Relaxed point defects in HfPd3 (I4/mmm)

Each is one defect in a periodic cell, named by the atoms that it adds and removes. Nearby atoms may have rearranged, and its site needn't be the most stable one. Unless it was free, the lattice is the bulk crystal's, which may come from another functional.

One Hf vacancy (Hf11Pd36), relaxed in r2SCAN:
47
Lattice="-5.9836 -5.9836 -3.9972 5.9836 -5.9836 -3.9972 3.9891 -3.9891 7.9943" pbc="T T T"
Pd 0.003 -10.004 -5.992
Pd 0.003 -11.967 -4.008
Hf 2.012 -9.957 -4.01
Pd 0.003 -7.987 -4.033
Pd 3.991 -7.977 -3.999
Hf -1.996 -5.984 -3.997
Hf 1.996 -5.984 -3.998
Pd 1.989 -11.953 -1.996
Pd -0.002 -9.976 -2.003
Pd 3.985 -9.976 -1.976
Pd -1.988 -7.988 -2.007
Pd 1.982 -7.992 -2.001
Pd 5.992 -7.958 -1.999
Pd -4.011 -5.991 -1.995
Pd -0.002 -6.011 -2.006
Pd 4.02 -5.986 -2.006
Pd -1.986 -4.004 -1.985
Pd 1.985 -3.995 -1.998
Pd 2.001 -13.962 0.005
Hf 0.017 -11.978 0.007
Hf 3.989 -11.964 -0.007
Pd 1.984 -9.966 0.033
Pd 5.995 -9.958 -0.001
Hf -0.012 -7.995 0.018
Hf 4.001 -7.961 -0.018
Pd -2.006 -5.998 0.001
Pd 2.005 -5.991 -0.033
Hf 0 -3.992 0.007
Hf 3.972 -3.978 -0.007
Pd 1.988 -1.995 -0.005
Pd 2.004 -11.961 1.998
Pd 5.976 -11.952 1.985
Pd -0.031 -9.97 2.006
Pd 8 -9.965 1.995
Pd 3.991 -9.945 2.006
Pd -2.003 -7.999 1.999
Pd 2.007 -7.965 2.001
Pd 5.977 -7.968 2.007
Pd 0.004 -5.981 1.976
Pd 3.991 -5.98 2.003
Pd 2 -4.003 1.996
Pd -0.002 -7.979 3.999
Pd 3.986 -7.969 4.033
Hf 1.977 -5.999 4.01
Pd 3.986 -3.989 4.008
Hf 1.995 -1.995 3.997
Pd 3.986 -5.952 5.992

One Pd vacancy (Hf12Pd35), relaxed in r2SCAN:
47
Lattice="-5.9836 -5.9836 -3.9972 5.9836 -5.9836 -3.9972 3.9891 -3.9891 7.9943" pbc="T T T"
Pd -0.003 -9.99 -5.96
Hf 1.987 -9.979 -3.997
Pd 0.003 -7.98 -3.997
Pd 3.986 -7.979 -3.987
Hf -2 -5.981 -3.992
Hf 5.984 -5.984 -3.993
Pd 1.975 -11.969 -2.033
Pd 0.002 -9.992 -2.034
Pd 3.987 -9.977 -1.994
Pd -1.994 -7.977 -2.001
Pd 1.997 -7.974 -2.003
Pd 5.981 -7.959 -1.963
Pd -4.01 -5.983 -1.959
Pd 0.001 -5.978 -1.997
Pd 4.009 -5.982 -1.965
Pd -1.996 -3.988 -1.996
Pd 1.999 -3.988 -1.995
Hf 3.985 -11.974 0.001
Pd 1.998 -9.972 -0.01
Pd 5.981 -9.971 -0.001
Hf 0.001 -7.981 -0.006
Hf 3.997 -7.971 0
Hf 7.97 -7.971 -0.002
Pd -2.001 -5.983 0.001
Pd 2.001 -5.984 -0.001
Hf -0.001 -3.986 0.006
Hf 3.997 -3.996 0.002
Pd 1.995 -1.995 0.016
Pd 1.994 -11.969 2.003
Pd 5.983 -11.97 1.995
Pd -0.001 -9.974 1.996
Pd 3.99 -9.97 2.002
Pd 7.979 -9.971 1.995
Pd -1.999 -7.979 1.995
Pd 1.996 -7.979 1.996
Pd 5.987 -7.961 1.963
Pd -0.001 -5.989 1.997
Pd 4.01 -5.984 1.959
Pd 1.994 -3.99 2.001
Hf 5.988 -9.966 3.996
Pd -0.008 -7.986 4.005
Pd 3.997 -7.97 3.99
Pd 7.978 -7.978 3.997
Hf 2 -5.986 3.992
Hf 5.984 -5.983 3.993
Pd 3.989 -3.989 3.981
Pd 3.99 -5.982 5.998
